Relaxed surfaces of TiSi2O6 (Pbca)

Miller indices refer to the conventional cell with roughly a = 18.1 Å, b = 8.7 Å, c = 5.3 Å. A slab's termination, or an adsorbate's site, needn't be the most stable one. Unless it was free, the lattice is the bulk crystal's, which may come from another functional.

A (210) slab (96 O, 32 Si and 16 Ti atoms), relaxed in r2SCAN:
144
Lattice="5.2835 0 0 0 25.1102 0 0 0 26.6806" pbc="T T F"
O 2.322 5.816 7.177
O 1.166 12.085 7.201
O 0.32 18.371 7.177
O 1.476 24.64 7.201
O 2.392 2.924 7.393
O 1.495 9.205 7.438
O 0.25 15.479 7.393
O 1.147 21.76 7.438
Ti 2.209 1.11 7.914
Ti 0.433 13.665 7.914
Ti 1.71 7.403 7.972
Ti 0.932 19.958 7.972
Si 2.482 4.424 8.064
Si 1.322 10.702 8.103
Si 0.16 16.979 8.064
Si 1.32 23.257 8.103
O 3.8 0.452 8.425
O 4.125 13.007 8.425
O 0.116 6.78 8.508
O 2.526 19.335 8.508
O 3.913 4.551 8.83
O 4.012 17.106 8.83
O 5.257 10.683 9.02
O 2.629 10.896 9.046
O 2.668 23.238 9.02
O 0.013 23.451 9.046
O 1.249 4.482 9.13
O 1.393 17.037 9.13
Si 5.198 5.373 9.34
Si 2.727 17.928 9.34
Si 4.003 11.654 9.358
Si 3.923 24.209 9.358
O 1.409 1.117 9.511
O 2.68 7.379 9.489
O 1.233 13.672 9.511
O 5.246 19.934 9.489
O 5.098 5.776 10.915
O 4.065 12.091 10.93
O 2.828 18.331 10.915
O 3.86 24.646 10.93
Si 1.52 1.773 10.99
Si 2.894 8.032 10.96
O 4.29 8.832 10.994
Si 1.122 14.329 10.99
Si 5.032 20.588 10.96
O 3.635 21.387 10.994
O 2.878 2.634 11.078
O 5.047 15.189 11.078
O 0.214 2.695 11.154
O 1.647 9.034 11.183
O 2.427 15.25 11.154
O 0.995 21.589 11.183
Si 0.256 9.031 11.999
Si 2.386 21.586 11.999
Si 4.16 2.736 12.052
Si 3.765 15.291 12.052
O 1.621 0.628 12.17
O 2.977 6.914 12.167
O 1.021 13.183 12.17
O 4.948 19.47 12.167
Ti 4.654 12.148 12.642
Ti 3.271 24.703 12.642
Ti 4.629 5.894 12.652
O 0.06 10.45 12.75
Ti 3.297 18.449 12.652
O 2.581 23.005 12.75
O 4.068 4.152 12.831
O 3.857 16.707 12.831
O 4.237 1.422 13.038
O 0.349 7.73 13.009
O 3.688 13.977 13.038
O 2.293 20.285 13.009
O 1.046 5.421 13.642
O 1.596 17.976 13.642
O 2.991 11.668 13.672
O 4.935 24.223 13.672
O 1.215 2.69 13.85
O 1.427 15.245 13.85
O 2.702 8.948 13.931
O 5.223 21.503 13.931
Ti 0.655 0.949 14.029
Ti 2.013 7.25 14.039
Ti 1.987 13.504 14.029
Ti 0.629 19.805 14.039
O 3.663 6.214 14.51
O 0.336 12.483 14.513
O 4.263 18.769 14.51
O 2.306 25.038 14.513
Si 1.124 4.106 14.629
Si 1.518 16.661 14.629
Si 2.898 10.367 14.682
Si 5.028 22.922 14.682
O 5.069 4.148 15.527
O 4.289 10.363 15.498
O 2.856 16.703 15.527
O 3.637 22.918 15.498
O 2.405 4.208 15.602
O 0.236 16.763 15.602
Si 3.763 5.069 15.691
O 1.648 10.566 15.686
Si 0.252 11.365 15.721
Si 4.162 17.624 15.691
O 0.994 23.121 15.686
Si 2.39 23.92 15.721
O 0.186 1.067 15.765
O 1.423 7.306 15.75
O 2.456 13.622 15.765
O 1.219 19.862 15.75
O 3.875 5.725 17.17
O 0.038 12.018 17.191
O 4.051 18.281 17.17
O 2.604 24.573 17.191
Si 0.085 1.469 17.341
Si 1.361 7.744 17.323
Si 2.557 14.024 17.341
Si 1.281 20.299 17.323
O 4.035 2.36 17.55
O 5.27 8.501 17.634
O 3.891 14.915 17.55
O 2.655 21.056 17.634
O 2.615 8.715 17.66
O 0.027 21.27 17.66
O 1.37 2.291 17.85
O 1.271 14.846 17.85
O 5.168 0.062 18.172
O 2.758 12.617 18.172
O 1.483 6.391 18.255
O 1.158 18.946 18.255
Si 2.802 2.418 18.617
Si 3.963 8.695 18.578
Si 5.124 14.973 18.617
Si 3.962 21.25 18.578
Ti 4.351 11.994 18.709
Ti 3.574 24.549 18.709
Ti 3.075 5.733 18.767
Ti 4.85 18.288 18.767
O 4.137 10.193 19.243
O 3.788 22.748 19.243
O 2.891 3.918 19.288
O 5.034 16.473 19.288
O 2.962 1.026 19.504
O 3.808 7.313 19.48
O 4.964 13.581 19.504
O 4.117 19.868 19.48

A (100) slab (48 O, 16 Si and 8 Ti atoms), relaxed in r2SCAN with the first 42 atoms held:
72
Lattice="5.2835 0 0 0 8.7437 0 0 0 32.5041" pbc="T T F"
O 4.881 1.556 11.654
O 2.239 2.816 11.654
O 2.527 0.064 11.847
O 5.169 4.308 11.847
O 3.577 6.428 11.867
O 0.935 6.688 11.867
Si 4.969 5.819 12.4
Si 2.327 7.296 12.4
Si 4.969 1.447 13.298
Si 2.327 2.925 13.298
O 3.577 2.056 13.831
O 0.935 2.316 13.831
O 2.527 4.436 13.851
O 5.169 8.68 13.851
O 4.881 5.927 14.043
O 2.239 7.188 14.043
Ti 3.204 5.603 15.084
Ti 0.562 7.513 15.084
O 1.561 5.96 16.144
O 4.203 7.156 16.144
O 2.411 2.212 16.373
O 5.053 2.16 16.373
O 3.787 4.437 16.36
O 1.145 8.678 16.36
Si 1.108 1.455 16.923
Si 3.749 2.917 16.923
Si 1.534 5.827 17.785
Si 4.176 7.289 17.785
O 4.139 0.065 18.348
O 1.497 4.307 18.348
O 2.872 6.532 18.334
O 0.231 6.584 18.334
O 1.081 1.588 18.563
O 3.722 2.784 18.563
Ti 4.722 1.231 19.624
Ti 2.08 3.141 19.624
O 3.045 1.556 20.664
O 0.403 2.816 20.664
O 0.115 0.064 20.857
O 2.757 4.308 20.857
O 4.348 6.428 20.877
O 1.707 6.688 20.877
O 1.777 1.904 6.867
O 4.419 2.468 6.867
O 1.021 4.394 7.203
O 3.663 8.721 7.203
Si 3.235 1.527 7.484
Si 0.593 2.845 7.484
O 2.739 6.395 7.948
O 0.097 6.72 7.948
Si 1.31 5.665 8.184
Si 3.952 7.451 8.184
O 3.053 1.77 9.093
O 0.411 2.602 9.093
O 1.402 5.022 9.682
O 4.044 8.093 9.682
Ti 3.569 0.842 10.578
Ti 0.927 3.53 10.578
Si 2.957 5.809 21.367
Si 0.315 7.307 21.367
Si 2.963 1.42 22.341
Si 0.322 2.951 22.341
O 4.356 2.061 22.86
O 1.715 2.31 22.86
O 0.151 4.425 22.992
O 3.051 5.842 22.998
O 0.409 7.274 22.998
O 2.793 8.69 22.992
Ti 5.037 5.917 24.086
Ti 2.396 7.198 24.086
O 1.17 6.195 25.105
O 3.812 6.921 25.105
